Relaxed structures: P63/mmc Ti2AlN(0001) on C2/m MnPS3(001)

4 cells of Ti2AlN(0001) on 1 of MnPS3(001), with [2-1-10] along [1-10]; the film is strained by +1.3% and +1.3% in the plane and −0.6% along its normal. The learned potential PET-MAD placed the film on the substrate, for up to three pairs of terminations. DFT then relaxed up to 6 Å on each side of the interface, with the rest of the substrate held and the rest of the film rigid, and the same atoms of each slab alone.

The interface (8 Al, 6 Mn, 8 N, 6 P, 18 S and 16 Ti atoms), relaxed in r2SCAN+rVV10:
62
Lattice="3.0137 -5.2192 0 6.0274 0 0 0 0 43.2" pbc="T T F"
S 3.032 -3.523 6.82
S 6.046 -1.696 6.82
S 3.108 0 6.828
P 5.069 0 7.34
Mn 5.066 -3.475 8.437
Mn 2.052 -1.744 8.437
P 5.063 0 9.534
S 0.997 0 10.046
S 7.1 -3.523 10.054
S 4.086 -1.696 10.054
S 5.019 -3.523 13.317
S 2.006 -1.696 13.317
S 5.095 0 13.325
P 1.029 0 13.837
Mn 7.054 -3.475 14.934
Mn 4.04 -1.744 14.934
P 1.023 0 16.031
S 2.985 0 16.543
S 3.06 -3.523 16.551
S 6.074 -1.696 16.551
S 7.229 -3.171 19.808
S 4.102 -1.245 19.786
S 4.313 -4.735 19.882
P 6.236 -4.791 20.731
Mn 6.208 -1.343 20.967
Mn 3.199 -2.983 21.266
S 8.444 -5.131 22.895
P 3.413 -0.89 23.083
S 1.474 -2.116 23.331
S 4.788 -3.488 23.372
Ti 1.652 -0.134 24.881
Ti 3.175 -2.72 25.03
Ti 6.157 -2.733 25.136
Ti 4.615 -0.139 25.116
N 3.171 -4.457 26.164
N 6.147 -4.476 26.205
N 4.649 -1.849 26.226
N 1.661 -1.847 26.251
Ti 6.184 -0.964 27.346
Ti 4.655 -3.602 27.353
Ti 7.695 -3.596 27.357
Ti 3.138 -0.984 27.364
Al 3.16 -2.721 29.577
Al 6.174 -2.721 29.577
Al 1.654 -0.112 29.577
Al 4.667 -0.112 29.577
Ti 4.669 -3.591 31.773
Ti 7.683 -3.591 31.773
Ti 3.162 -0.982 31.773
Ti 6.176 -0.982 31.773
N 3.163 -4.46 32.914
N 6.177 -4.46 32.914
N 1.656 -1.851 32.914
N 4.67 -1.851 32.914
Ti 3.165 -2.721 34.075
Ti 6.178 -2.721 34.075
Ti 1.658 -0.112 34.075
Ti 4.671 -0.112 34.075
Al 4.679 -3.586 36.295
Al 7.693 -3.586 36.295
Al 3.173 -0.976 36.295
Al 6.186 -0.976 36.295

The strained slab of P63/mmc Ti2AlN(0001) alone (8 Al, 8 N and 16 Ti atoms), relaxed in r2SCAN+rVV10:
32
Lattice="3.0137 -5.2192 0 6.0274 0 0 0 0 25.6" pbc="T T F"
Ti 4.754 -5.192 7.186
Ti 7.768 -5.192 7.186
Ti 3.248 -2.583 7.186
Ti 6.261 -2.582 7.186
N 3.245 -4.321 8.299
N 6.258 -4.32 8.299
N 1.738 -1.711 8.299
N 4.752 -1.711 8.299
Ti 4.751 -3.45 9.45
Ti 7.764 -3.45 9.45
Ti 3.244 -0.84 9.45
Ti 6.258 -0.84 9.45
Al 4.752 -5.191 11.681
Al 7.766 -5.191 11.681
Al 3.245 -2.581 11.681
Al 6.259 -2.581 11.681
Ti 4.754 -3.451 13.877
Ti 7.768 -3.451 13.877
Ti 3.247 -0.841 13.877
Ti 6.261 -0.841 13.877
N 3.248 -4.32 15.018
N 6.262 -4.32 15.018
N 1.741 -1.71 15.018
N 4.755 -1.71 15.018
Ti 4.756 -5.19 16.178
Ti 7.77 -5.19 16.178
Ti 3.25 -2.581 16.178
Ti 6.263 -2.581 16.178
Al 4.764 -3.446 18.399
Al 7.778 -3.446 18.399
Al 3.258 -0.836 18.399
Al 6.271 -0.836 18.399
